Relaxed structures from a DFT study of O on an inner site of N in free-standing monolayer MoSi2N4

They can include metastable forms and reference structures, such as a clean host or a free molecule. Learned potentials proposed many of the starting structures, and made any amorphous part.

A slab (Mo36N143OSi72, charge -1), relaxed in rev-vdW-DF2:
252
Lattice="17.4158 0 0 -8.7079 15.0825 0 0 0 23" pbc="T T F"
N 1.454 0.837 7.501
N 4.354 0.838 7.513
N 7.256 0.838 7.514
N 10.16 0.838 7.514
N 13.062 0.838 7.513
N 15.962 0.836 7.501
N 0 3.354 7.501
N 2.903 3.352 7.51
N 5.805 3.352 7.514
N 8.708 3.352 7.514
N 11.611 3.352 7.514
N 14.513 3.352 7.511
N -1.451 5.865 7.514
N 1.451 5.865 7.513
N 4.354 5.865 7.514
N 7.257 5.865 7.513
N 10.159 5.865 7.513
N 13.062 5.865 7.514
N -2.903 8.379 7.514
N 0 8.379 7.513
N 2.903 8.379 7.514
N 5.806 8.379 7.514
N 8.708 8.379 7.513
N 11.61 8.379 7.514
N -4.355 10.893 7.514
N -1.452 10.893 7.513
N 1.452 10.893 7.513
N 4.355 10.893 7.514
N 7.257 10.893 7.514
N 10.159 10.893 7.514
N -5.805 13.407 7.513
N -2.903 13.407 7.513
N 0 13.407 7.513
N 2.903 13.407 7.513
N 5.806 13.407 7.513
N 8.708 13.406 7.51
Si 0 1.676 8.001
Si 2.902 1.676 8.019
Si 5.804 1.676 8.023
Si 8.708 1.676 8.022
Si 11.611 1.676 8.023
Si 14.514 1.676 8.019
Si -1.451 4.189 8.019
Si 1.451 4.189 8.019
Si 4.353 4.189 8.024
Si 7.256 4.19 8.022
Si 10.16 4.19 8.022
Si 13.063 4.189 8.024
Si -2.902 6.702 8.023
Si 0 6.702 8.023
Si 2.902 6.702 8.023
Si 5.805 6.703 8.022
Si 8.708 6.703 8.021
Si 11.611 6.703 8.022
Si -4.354 9.217 8.022
Si -1.451 9.217 8.022
Si 1.451 9.217 8.022
Si 4.354 9.217 8.022
Si 7.257 9.218 8.022
Si 10.159 9.218 8.022
Si -5.806 11.732 8.023
Si -2.903 11.731 8.022
Si 0 11.731 8.021
Si 2.903 11.731 8.022
Si 5.806 11.732 8.023
Si 8.708 11.732 8.024
Si -7.257 14.246 8.019
Si -4.355 14.245 8.023
Si -1.452 14.245 8.022
Si 1.452 14.245 8.022
Si 4.355 14.245 8.023
Si 7.257 14.245 8.019
N 0 1.676 9.736
N 2.897 1.681 9.76
N 5.802 1.676 9.763
N 8.708 1.676 9.761
N 11.614 1.676 9.763
N 14.519 1.681 9.76
N -1.453 4.182 9.76
N 1.453 4.182 9.759
N 4.351 4.188 9.764
N 7.255 4.19 9.762
N 10.161 4.19 9.762
N 13.065 4.188 9.764
N -2.901 6.7 9.763
N 0 6.7 9.762
N 2.901 6.7 9.763
N 5.805 6.702 9.762
N 8.708 6.703 9.762
N 11.611 6.702 9.762
N -4.354 9.217 9.761
N -1.451 9.216 9.762
N 1.451 9.216 9.762
N 4.354 9.217 9.761
N 7.257 9.218 9.762
N 10.158 9.218 9.762
N -5.808 11.734 9.763
N -2.903 11.731 9.762
N 0 11.731 9.762
N 2.903 11.731 9.762
N 5.807 11.734 9.763
N 8.708 11.734 9.764
N -7.264 14.247 9.76
N -4.357 14.246 9.762
N -1.452 14.245 9.762
N 1.452 14.245 9.762
N 4.357 14.246 9.762
N 7.264 14.247 9.76
Mo 0 0.013 10.996
Mo 2.895 0.004 11.009
Mo 5.803 0.001 11.007
Mo 8.708 0 11.007
Mo 11.613 0.001 11.008
Mo 14.52 0.004 11.01
Mo -1.44 2.507 10.996
Mo 1.44 2.507 10.996
Mo 4.347 2.513 11.011
Mo 7.255 2.514 11.007
Mo 10.161 2.514 11.007
Mo 13.069 2.513 11.011
Mo -2.898 5.022 11.011
Mo 0 5.019 11.01
Mo 2.898 5.022 11.011
Mo 5.802 5.026 11.009
Mo 8.708 5.027 11.008
Mo 11.613 5.026 11.009
Mo -4.353 7.54 11.007
Mo -1.451 7.538 11.007
Mo 1.451 7.538 11.008
Mo 4.353 7.54 11.007
Mo 7.256 7.541 11.008
Mo 10.159 7.541 11.008
Mo -5.806 10.057 11.007
Mo -2.903 10.055 11.007
Mo 0 10.054 11.008
Mo 2.903 10.055 11.007
Mo 5.806 10.057 11.007
Mo 8.708 10.058 11.009
Mo -7.259 12.576 11.011
Mo -4.356 12.571 11.007
Mo -1.452 12.569 11.008
Mo 1.452 12.569 11.008
Mo 4.356 12.571 11.008
Mo 7.259 12.576 11.011
O 0 1.676 12.184
N 2.881 1.674 12.259
N 5.804 1.677 12.251
N 8.708 1.676 12.252
N 11.611 1.677 12.251
N 14.534 1.674 12.259
N -1.439 4.172 12.259
N 1.439 4.172 12.259
N 4.349 4.187 12.256
N 7.256 4.189 12.253
N 10.16 4.189 12.253
N 13.067 4.187 12.256
N -2.903 6.702 12.251
N 0 6.7 12.251
N 2.903 6.702 12.251
N 5.804 6.703 12.253
N 8.708 6.703 12.253
N 11.611 6.703 12.253
N -4.355 9.217 12.252
N -1.451 9.216 12.252
N 1.451 9.216 12.252
N 4.354 9.217 12.252
N 7.257 9.218 12.253
N 10.159 9.218 12.253
N -5.807 11.731 12.251
N -2.904 11.731 12.252
N 0 11.731 12.253
N 2.903 11.731 12.253
N 5.807 11.731 12.251
N 8.708 11.736 12.256
N -4.357 14.247 12.251
N -1.452 14.245 12.252
N 1.452 14.245 12.252
N 4.357 14.246 12.251
N -7.266 14.264 12.259
N 7.266 14.264 12.259
Si 2.846 1.661 14.02
Si 5.794 1.675 13.996
Si 8.708 1.675 13.996
Si 11.622 1.675 13.996
Si 14.57 1.661 14.021
Si -1.41 4.147 14.02
Si 1.41 4.147 14.02
Si 4.337 4.18 14.003
Si 7.252 4.188 13.997
Si 10.164 4.188 13.997
Si 13.079 4.18 14.003
Si -2.896 6.694 13.996
Si 0 6.687 14
Si 2.896 6.694 13.996
Si 5.801 6.701 13.997
Si 8.708 6.703 13.997
Si 11.615 6.701 13.997
Si -4.354 9.217 13.996
Si -1.451 9.213 13.997
Si 1.451 9.213 13.997
Si 4.354 9.217 13.996
Si 7.257 9.222 13.997
Si 10.159 9.222 13.997
Si -5.81 11.742 13.996
Si -2.906 11.733 13.997
Si 0 11.731 13.996
Si 2.906 11.733 13.997
Si 5.81 11.742 13.996
Si 8.708 11.751 14.003
Si -1.455 14.246 13.997
Si 1.455 14.246 13.997
Si -7.273 14.302 14.021
Si -4.368 14.253 14
Si 4.367 14.252 14
Si 7.273 14.301 14.02
N 4.35 0.844 14.488
N 7.255 0.84 14.497
N 10.161 0.84 14.497
N 13.065 0.843 14.488
N 2.895 3.347 14.504
N 14.521 3.346 14.505
N 5.802 3.352 14.498
N 8.708 3.352 14.498
N 11.614 3.352 14.498
N -1.455 5.859 14.488
N 1.454 5.859 14.488
N 4.353 5.862 14.498
N 7.256 5.865 14.499
N 10.16 5.865 14.499
N 13.063 5.862 14.498
N -2.904 8.377 14.497
N 0 8.375 14.497
N 2.904 8.377 14.497
N 5.806 8.379 14.498
N 8.708 8.38 14.499
N 11.61 8.379 14.498
N -4.357 10.893 14.497
N -1.452 10.892 14.498
N 1.452 10.892 14.498
N 4.357 10.893 14.497
N 7.259 10.896 14.498
N 10.157 10.896 14.498
N -5.812 13.407 14.488
N -2.906 13.409 14.497
N 0 13.408 14.498
N 2.906 13.409 14.497
N 5.812 13.407 14.488
N 8.708 13.417 14.504
N 1.465 0.83 14.592
N 15.951 0.83 14.592
N 0 3.367 14.591
Si 0 1.676 15.499
